Trigonal LiGeP from first principles

This crystal was modelled from AuGeP (R3m; itself a constructed crystal) by replacing Au by Li.

Method
r2SCAN: meta-GGA DFT (VASP), gave the structure
HSE06: hybrid DFT (VASP), relaxed for itself
PBEsol: plane-wave DFT (Quantum ESPRESSO), relaxed for itself
PBEsol+SOC: plane-wave DFT (GPAW), at the r2SCAN geometry

Computing times, on virtual CPUs of a shared Intel Xeon server
Method | k-points | One run
r2SCAN (VASP) | 10×10×10 | not given
PBEsol (Quantum ESPRESSO) | 10×10×10 | not given
PBEsol+SOC (GPAW) | 10×10×10 | 1.9 min on 2 CPUs
SCAN (GPAW) | 10×10×10 | 4.7 min on 2 CPUs
B1WC (VASP) | 4×4×4 | not given
HSE06 (VASP) | 4×4×4 | not given
One run is the wall time to compute the 3-atom cell from scratch, at fixed geometry with those k-points, plus any analysis of its bands, orbitals and charges, which differs between methods. Semilocal runs correct the energies, forces and stresses of B1WC (VASP) and HSE06 (VASP) for a coarse k-mesh, and a single run's time leaves them out.

A machine-learned potential finds that this structure, once disturbed, distorts and gains at least 157 meV per atom. The formation energy's elemental references include orthorhombic P. The HSE06 k-mesh is coarse, which can put its gap about 0.05 eV off.

Properties
Band gap (eV): r2SCAN gives 1.13, HSE06 gives 1.48, PBEsol gives 0.65, PBEsol+SOC gives 0.75
Formation energy (eV/atom): r2SCAN gives −0.216, HSE06 gives −0.206, PBEsol gives −0.166
Volume per atom (Å³): r2SCAN gives 23.08, HSE06 gives 23.00, PBEsol gives 22.76
Harmonic-mean electron mass (m_e): r2SCAN gives 0.279, HSE06 gives 0.276, PBEsol gives 0.256
Highest TO phonon at Γ (cm⁻¹): PBEsol gives 493

In r2SCAN the gap is indirect; the valence edge is mainly P p and Ge p.

Stability
At 0 K, PBEsol finds it unstable, with imaginary vibration at the zone centre (down to 120i cm⁻¹).

Structure
data_LiGeP
_symmetry_space_group_name_H-M 'R3m'
_symmetry_Int_Tables_number 160
_cell_length_a 3.625
_cell_length_b 3.625
_cell_length_c 18.254
_cell_angle_alpha 90
_cell_angle_beta 90
_cell_angle_gamma 120
loop_
_atom_site_label
_atom_site_fract_x
_atom_site_fract_y
_atom_site_fract_z
P1 0 0 0.8673
Ge1 0 0 0.1392
Li1 0 0 0.9987